Relaxed structures from a DFT study of these cases:
- the reaction aniline → NHPh* + H* (by N-H scission) on amorphous Ta2O5 with 4.7 OH per nm²
- the reaction OH* + aniline → NHPh* + H2O on amorphous Ta2O5 with 4.7 OH per nm²
- aniline adsorbed on amorphous Ta2O5 with 4.7 OH per nm²

They can include metastable forms and reference structures, such as a clean host or a free molecule. Learned potentials proposed many of the starting structures, and made any amorphous part.

A slab (C6H17NO65Ta24), relaxed in r2SCAN+rVV10 with the first 49 atoms held:
113
Lattice="11.1278 0 0 -0.443 11.4116 0 0 0 32.5" pbc="T T F"
H 3.724 9.519 6
H 2.882 7.387 6.176
O 2.842 9.295 6.318
O 2.924 6.495 6.567
H 0.595 9.244 6.573
H 1.854 0.684 7.546
O 0.745 9.534 7.479
H 6.773 5.905 7.679
O 9.882 7.999 7.74
O 7.698 6.181 7.752
O 4.599 10.292 7.785
O 2.536 0.328 8.125
O 4.84 5.154 8.054
Ta 2.679 9.712 8.248
Ta 3.183 6.081 8.387
O 7.596 0.341 8.471
O 9.711 10.951 8.577
H 5.228 4.592 8.747
O 1.61 5.16 8.701
O 10.525 2.332 8.774
O 10.202 5.142 8.752
Ta 9.133 6.652 8.841
O 3.209 7.957 8.753
Ta 5.841 0.005 9.033
O 1.934 2.64 8.963
Ta 10.502 9.309 9.037
O 4.866 1.625 9.154
Ta 9.224 1.087 9.33
Ta 0.372 3.85 9.551
O 7.918 2.576 9.663
O 1.227 9.526 9.707
Ta 3.028 1.444 9.814
O 8.508 8.423 9.819
O 3.427 10.754 9.916
O -0.254 7.551 10.128
O 3.652 5.792 10.381
O 8.093 5.994 10.474
O 5.946 4.169 10.618
O 5.814 10.594 10.649
Ta 7.89 4.029 10.814
O 9.86 3.814 10.904
O 9.649 0.663 11.041
O 5.704 8.032 10.97
O 10.435 9.963 11.014
O 1.763 1.004 11.234
O 3.557 2.826 11.165
O 1.224 3.877 11.188
Ta 7.494 7.897 11.373
O 2.809 8.551 11.393
Ta 4.324 4.609 11.548
Ta 0.809 8.423 11.546
Ta 4.377 9.514 11.607
Ta -0.202 11.4 12.217
O 1.224 6.753 12.397
O 7.699 9.407 12.473
O 3.774 11.213 12.511
O -0.038 2.029 12.568
O 8.011 3.511 12.589
Ta 1.954 2.718 12.719
O 10.206 8.092 12.715
O 0.996 9.98 12.723
O 2.916 4.603 12.945
O 5.369 5.507 12.883
Ta 10.04 3.59 12.978
O 9.973 5.427 12.993
O 7.692 6.823 12.988
O 4.821 9.008 13.342
O 3.577 2.299 13.693
O 9.714 11.103 13.699
O 1.646 0.872 13.767
O 0.796 3.918 13.852
Ta 1.743 5.842 14.016
Ta 3.499 0.387 14.085
Ta 9.653 7.016 14.088
O 3.029 7.193 14.236
Ta 8.204 10.157 14.164
Ta 6.484 5.955 14.314
O 6.741 11.34 14.254
O 9.398 3.163 14.761
O 0.151 6.653 14.924
O 8.655 8.478 14.964
O 2.909 10.088 15.025
O 8.325 5.678 15.108
Ta 4.003 8.547 15.142
O 5.654 7.253 15.24
O 6.285 4.293 15.28
O 4.863 0.796 15.463
O 2.395 5.26 15.796
Ta 8.017 3.782 15.869
Ta 6.56 0.348 16.086
O 5.439 9.694 16.119
H 2.084 4.448 16.204
O 8.004 10.706 16.192
O 7.412 2.028 16.311
H 6.09 9.096 16.515
H 3.049 6.889 16.782
O 3.401 7.798 16.794
H 8.289 10.109 16.894
N 8.64 4.468 17.621
H 6.24 5.566 17.839
O 6.339 0.122 17.984
H 9.475 4.072 18.04
C 8.37 5.781 18.056
C 7.052 6.244 18.082
H 10.434 6.314 18.351
C 9.406 6.657 18.396
C 6.775 7.56 18.426
H 5.739 7.885 18.447
H 5.401 10.82 18.391
C 9.122 7.968 18.75
C 7.808 8.431 18.765
H 9.937 8.633 19.012
H 7.59 9.45 19.068

A slab (H12O66Ta24), relaxed in r2SCAN+rVV10 with the first 49 atoms held:
102
Lattice="11.1278 0 0 -0.443 11.4116 0 0 0 32.5" pbc="T T F"
H 3.724 9.519 6
H 2.882 7.387 6.176
O 2.842 9.295 6.318
O 2.924 6.495 6.567
H 0.595 9.244 6.573
H 1.854 0.684 7.546
O 0.745 9.534 7.479
H 6.773 5.905 7.679
O 9.882 7.999 7.74
O 7.698 6.181 7.752
O 4.599 10.291 7.785
O 2.536 0.328 8.125
O 4.84 5.154 8.054
Ta 2.679 9.712 8.248
Ta 3.183 6.081 8.387
O 7.596 0.341 8.471
O 9.711 10.951 8.577
H 5.228 4.593 8.747
O 1.61 5.16 8.701
O 10.525 2.332 8.774
O 10.202 5.142 8.752
Ta 9.133 6.652 8.841
O 3.209 7.957 8.753
Ta 5.841 0.005 9.033
O 1.934 2.64 8.963
Ta 10.502 9.309 9.037
O 4.866 1.625 9.154
Ta 9.224 1.087 9.33
Ta 0.371 3.85 9.551
O 7.918 2.576 9.663
O 1.227 9.525 9.707
Ta 3.028 1.444 9.814
O 8.508 8.423 9.819
O 3.427 10.754 9.916
O -0.254 7.551 10.129
O 3.652 5.793 10.381
O 8.093 5.995 10.474
O 5.946 4.169 10.618
O 5.814 10.594 10.649
Ta 7.89 4.029 10.814
O 9.86 3.814 10.904
O 9.649 0.663 11.041
O 5.704 8.032 10.97
O 10.435 9.963 11.014
O 1.763 1.004 11.234
O 3.557 2.826 11.165
O 1.224 3.877 11.188
Ta 7.494 7.897 11.373
O 2.809 8.551 11.393
Ta 0.817 8.414 11.546
Ta 4.326 4.611 11.551
Ta 4.375 9.52 11.609
Ta -0.2 11.397 12.215
O 1.224 6.729 12.372
O 7.714 9.407 12.468
O 3.769 11.224 12.508
O -0.047 2.025 12.562
O 8.004 3.507 12.582
Ta 1.943 2.721 12.715
O 10.23 8.098 12.74
O 1.002 9.979 12.718
O 2.917 4.61 12.946
O 5.378 5.507 12.891
Ta 10.04 3.592 12.972
O 9.945 5.435 12.997
O 7.702 6.833 13.007
O 4.827 9.022 13.341
O 3.555 2.316 13.715
O 9.711 11.104 13.696
O 1.636 0.874 13.758
O 0.778 3.929 13.815
Ta 1.742 5.849 14.018
Ta 3.487 0.394 14.081
Ta 9.66 7.013 14.094
O 2.977 7.271 14.194
Ta 8.204 10.158 14.163
Ta 6.487 5.962 14.328
O 6.723 11.317 14.252
O 9.387 3.186 14.745
O 0.164 6.628 14.94
O 8.661 8.484 14.973
O 2.897 10.11 15.035
Ta 3.98 8.56 15.135
O 8.333 5.697 15.172
O 5.63 7.25 15.247
O 6.286 4.307 15.289
O 4.849 0.811 15.456
O 2.472 5.185 15.716
Ta 8.027 3.78 15.888
H 2.977 4.381 15.857
Ta 6.541 0.354 16.078
O 5.432 9.706 16.114
O 8.011 10.759 16.179
O 7.376 2.048 16.281
H 6.089 9.104 16.484
H 3.062 6.889 16.802
O 3.375 7.808 16.777
H 8.425 10.334 16.934
O 8.591 4.257 17.62
H 9.039 5.066 17.88
O 6.338 0.145 17.969
H 5.469 10.834 18.432

A slab (C6H19NO66Ta24), relaxed in r2SCAN+rVV10 with the first 49 atoms held:
116
Lattice="11.1278 0 0 -0.443 11.4116 0 0 0 32.5" pbc="T T F"
H 3.724 9.519 6
H 2.882 7.387 6.176
O 2.842 9.295 6.318
O 2.924 6.495 6.567
H 0.595 9.244 6.573
H 1.854 0.684 7.546
O 0.745 9.534 7.479
H 6.773 5.905 7.679
O 9.882 7.999 7.74
O 7.698 6.181 7.752
O 4.599 10.292 7.785
O 2.536 0.328 8.125
O 4.84 5.154 8.054
Ta 2.679 9.712 8.248
Ta 3.183 6.081 8.387
O 7.596 0.341 8.471
O 9.711 10.951 8.577
H 5.228 4.592 8.747
O 1.61 5.16 8.701
O 10.525 2.332 8.774
O 10.202 5.142 8.752
Ta 9.133 6.652 8.841
O 3.209 7.957 8.753
Ta 5.841 0.005 9.033
O 1.934 2.64 8.963
Ta 10.502 9.309 9.037
O 4.866 1.625 9.154
Ta 9.224 1.087 9.33
Ta 0.372 3.85 9.551
O 7.918 2.576 9.663
O 1.227 9.526 9.707
Ta 3.028 1.444 9.814
O 8.508 8.423 9.819
O 3.427 10.754 9.916
O -0.254 7.551 10.129
O 3.652 5.792 10.381
O 8.093 5.994 10.474
O 5.946 4.169 10.618
O 5.814 10.594 10.649
Ta 7.89 4.029 10.814
O 9.86 3.814 10.904
O 9.649 0.663 11.041
O 5.704 8.032 10.97
O 10.435 9.963 11.014
O 1.763 1.004 11.234
O 3.557 2.826 11.165
O 1.224 3.877 11.188
Ta 7.494 7.897 11.373
O 2.809 8.551 11.393
Ta 4.325 4.607 11.549
Ta 0.815 8.428 11.542
Ta 4.378 9.518 11.609
Ta -0.204 11.4 12.22
O 1.24 6.739 12.38
O 7.713 9.403 12.472
O 3.776 11.22 12.513
O -0.042 2.022 12.561
O 8.007 3.52 12.589
Ta 1.952 2.711 12.72
O 10.244 8.088 12.739
O 1.004 9.984 12.715
O 5.384 5.479 12.894
Ta 10.04 3.589 12.966
O 2.921 4.602 12.961
O 9.986 5.43 12.985
O 7.706 6.827 12.988
O 4.828 9.014 13.339
O 3.568 2.308 13.709
O 9.718 11.099 13.702
O 1.645 0.875 13.764
O 0.784 3.909 13.832
Ta 1.733 5.85 13.999
Ta 3.504 0.387 14.092
Ta 9.665 7.005 14.098
O 3.022 7.21 14.213
Ta 8.207 10.152 14.171
Ta 6.499 5.949 14.321
O 6.745 11.329 14.255
O 9.399 3.14 14.744
O 0.175 6.62 14.946
O 8.663 8.464 14.959
O 2.904 10.087 15.015
O 8.344 5.666 15.084
Ta 4 8.546 15.137
O 5.642 7.239 15.235
O 6.295 4.317 15.333
O 4.871 0.79 15.457
H 3.173 4.624 15.831
O 2.378 5.168 15.787
Ta 8.046 3.774 15.881
Ta 6.568 0.342 16.096
H 0.189 3.077 16.147
O 5.437 9.681 16.119
O 8.006 10.694 16.194
O 7.405 2.023 16.309
H 6.071 9.086 16.546
H 1.081 4.189 16.657
H 2.983 6.919 16.798
O 3.37 7.81 16.784
H 8.297 10.105 16.902
O 0.389 3.565 16.953
N 8.794 4.471 17.556
H 9.783 4.199 17.659
O 6.335 0.112 17.983
H 6.379 5.487 17.986
C 8.514 5.766 18.011
C 7.189 6.193 18.143
H 10.578 6.355 18.139
C 9.55 6.679 18.252
H 5.406 10.821 18.419
C 6.904 7.508 18.485
H 5.865 7.807 18.593
C 9.258 7.988 18.605
C 7.935 8.415 18.721
H 10.072 8.679 18.793
H 7.712 9.43 19.035

A slab (C6H19NO66Ta24), relaxed in r2SCAN+rVV10 with the first 49 atoms held:
116
Lattice="11.1278 0 0 -0.443 11.4116 0 0 0 32.5" pbc="T T F"
H 3.724 9.519 6
H 2.882 7.387 6.176
O 2.842 9.295 6.318
O 2.924 6.495 6.567
H 0.595 9.244 6.573
H 1.854 0.684 7.546
O 0.745 9.534 7.479
H 6.773 5.905 7.679
O 9.882 7.999 7.74
O 7.698 6.181 7.752
O 4.599 10.292 7.785
O 2.536 0.328 8.125
O 4.84 5.154 8.054
Ta 2.679 9.712 8.248
Ta 3.183 6.081 8.387
O 7.596 0.341 8.471
O 9.711 10.951 8.577
H 5.228 4.592 8.747
O 1.61 5.16 8.701
O 10.525 2.332 8.774
O 10.202 5.142 8.752
Ta 9.133 6.652 8.841
O 3.209 7.957 8.753
Ta 5.841 0.005 9.033
O 1.934 2.64 8.963
Ta 10.502 9.309 9.037
O 4.866 1.625 9.154
Ta 9.224 1.087 9.33
Ta 0.372 3.85 9.551
O 7.918 2.576 9.663
O 1.227 9.526 9.707
Ta 3.028 1.444 9.814
O 8.508 8.423 9.819
O 3.427 10.754 9.916
O -0.254 7.551 10.128
O 3.652 5.792 10.381
O 8.093 5.994 10.474
O 5.946 4.169 10.618
O 5.814 10.594 10.649
Ta 7.89 4.029 10.814
O 9.86 3.814 10.904
O 9.649 0.663 11.041
O 5.704 8.032 10.97
O 10.435 9.963 11.014
O 1.763 1.004 11.234
O 3.557 2.826 11.165
O 1.224 3.877 11.188
Ta 7.494 7.897 11.373
O 2.809 8.551 11.393
Ta 4.316 4.607 11.555
Ta 0.815 8.424 11.571
Ta 4.343 9.554 11.59
Ta -0.211 11.396 12.222
O 7.688 9.392 12.491
O -0.054 2.027 12.555
O 8.004 3.532 12.593
O 1.348 6.84 12.567
O 3.742 11.12 12.604
Ta 1.944 2.714 12.705
O 10.25 8.063 12.737
O 1.018 9.978 12.708
O 2.905 4.633 12.942
O 5.386 5.47 12.903
Ta 10.027 3.587 12.969
O 9.974 5.421 13
O 7.708 6.819 13.029
O 4.819 8.87 13.296
O 1.633 0.882 13.731
O 3.574 2.315 13.665
O 9.755 10.99 13.677
O 0.78 3.913 13.839
O 7.456 0.242 14.143
Ta 1.736 5.786 14.132
Ta 9.652 7.017 14.113
Ta 3.476 0.442 14.188
Ta 8.177 10.162 14.187
Ta 6.529 5.861 14.327
O 2.961 7.198 14.71
O 9.391 3.114 14.754
O 0.126 6.553 14.991
O 8.738 8.484 15.014
Ta 4.19 8.554 15.081
O 3.113 10.097 15.094
O 5.107 0.89 15.225
O 8.366 5.657 15.189
O 6.369 4.189 15.261
O 5.635 7.054 15.345
O 6.16 9.643 15.374
O 2.377 4.862 15.748
Ta 8.106 3.748 15.934
Ta 6.738 0.415 15.957
H 2.652 2.3 16.126
H 6.513 9.139 16.119
O 8.244 10.957 16.132
N 2.719 1.295 16.302
H 3.023 5.268 16.33
O 7.438 2.081 16.565
H 3.566 1.147 16.846
H 0.493 2.673 16.806
H 8.786 10.689 16.882
C 1.578 0.835 17.036
O 4.259 8.633 17.076
C 0.489 1.677 17.239
H 1.991 10.307 17.384
H 4.66 7.892 17.538
O 8.783 4.324 17.611
H 5.122 10.244 17.638
C 1.146 10.96 17.568
O 5.63 11.076 17.578
H 9.228 5.165 17.746
C 10.557 1.247 18.026
H 9.723 1.912 18.211
C 0.074 10.534 18.342
C 10.127 11.384 18.588
H 0.091 9.538 18.769
H 9.31 11.065 19.225

A slab (H12O66Ta24), relaxed in r2SCAN+rVV10 with the first 49 atoms held:
102
Lattice="11.1278 0 0 -0.443 11.4116 0 0 0 32.5" pbc="T T F"
H 3.724 9.519 6
H 2.882 7.387 6.176
O 2.842 9.295 6.318
O 2.924 6.495 6.567
H 0.595 9.244 6.573
H 1.854 0.684 7.546
O 0.745 9.534 7.479
H 6.773 5.905 7.679
O 9.882 7.999 7.74
O 7.698 6.181 7.752
O 4.599 10.292 7.785
O 2.536 0.328 8.125
O 4.84 5.154 8.054
Ta 2.679 9.712 8.248
Ta 3.183 6.081 8.387
O 7.596 0.341 8.471
O 9.711 10.951 8.577
H 5.228 4.592 8.747
O 1.61 5.16 8.701
O 10.525 2.332 8.774
O 10.202 5.142 8.752
Ta 9.133 6.652 8.841
O 3.209 7.957 8.753
Ta 5.841 0.005 9.033
O 1.934 2.64 8.963
Ta 10.502 9.309 9.037
O 4.866 1.625 9.154
Ta 9.224 1.087 9.33
Ta 0.372 3.85 9.551
O 7.918 2.576 9.663
O 1.227 9.526 9.707
Ta 3.028 1.444 9.814
O 8.508 8.423 9.819
O 3.427 10.754 9.916
O -0.254 7.551 10.128
O 3.652 5.792 10.381
O 8.093 5.994 10.474
O 5.946 4.169 10.618
O 5.814 10.594 10.649
Ta 7.89 4.029 10.814
O 9.86 3.814 10.904
O 9.649 0.663 11.041
O 5.704 8.032 10.97
O 10.435 9.963 11.014
O 1.763 1.004 11.234
O 3.557 2.826 11.165
O 1.224 3.877 11.188
Ta 7.494 7.897 11.373
O 2.809 8.551 11.393
Ta 4.313 4.605 11.556
Ta 0.808 8.419 11.57
Ta 4.363 9.517 11.557
Ta -0.215 11.394 12.228
O 1.323 6.836 12.544
O 7.658 9.4 12.491
O 3.805 11.177 12.517
O -0.043 2.022 12.582
O 7.999 3.516 12.586
Ta 1.946 2.727 12.721
O 10.222 8.064 12.721
O 1.014 9.982 12.711
O 2.9 4.635 12.946
O 5.383 5.477 12.895
Ta 10.019 3.589 12.977
O 9.944 5.421 13.013
O 7.691 6.828 13.024
O 4.814 8.916 13.281
O 3.598 2.315 13.647
O 9.711 11.003 13.663
O 1.669 0.879 13.771
O 0.768 3.931 13.831
Ta 3.532 0.417 14.071
Ta 1.713 5.796 14.133
Ta 9.625 7.034 14.111
O 7.395 0.278 14.173
Ta 8.126 10.194 14.186
Ta 6.505 5.88 14.334
O 2.938 7.247 14.632
O 9.37 3.143 14.761
O 0.104 6.583 14.976
O 8.704 8.517 14.999
O 3.039 10.117 15.032
Ta 4.141 8.586 15.067
O 8.341 5.682 15.19
O 4.966 0.854 15.346
O 6.344 4.216 15.271
O 5.594 7.083 15.32
O 6.105 9.667 15.372
O 2.365 4.978 15.748
Ta 8.08 3.765 15.947
Ta 6.665 0.429 15.987
H 6.434 9.153 16.122
O 8.205 10.966 16.152
H 3.05 5.254 16.356
O 7.388 2.096 16.543
H 8.509 10.437 16.894
O 4.201 8.635 17.044
H 4.566 7.884 17.518
O 8.718 4.349 17.624
O 5.707 11.042 17.631
H 5.133 10.258 17.706
H 9.246 5.133 17.792
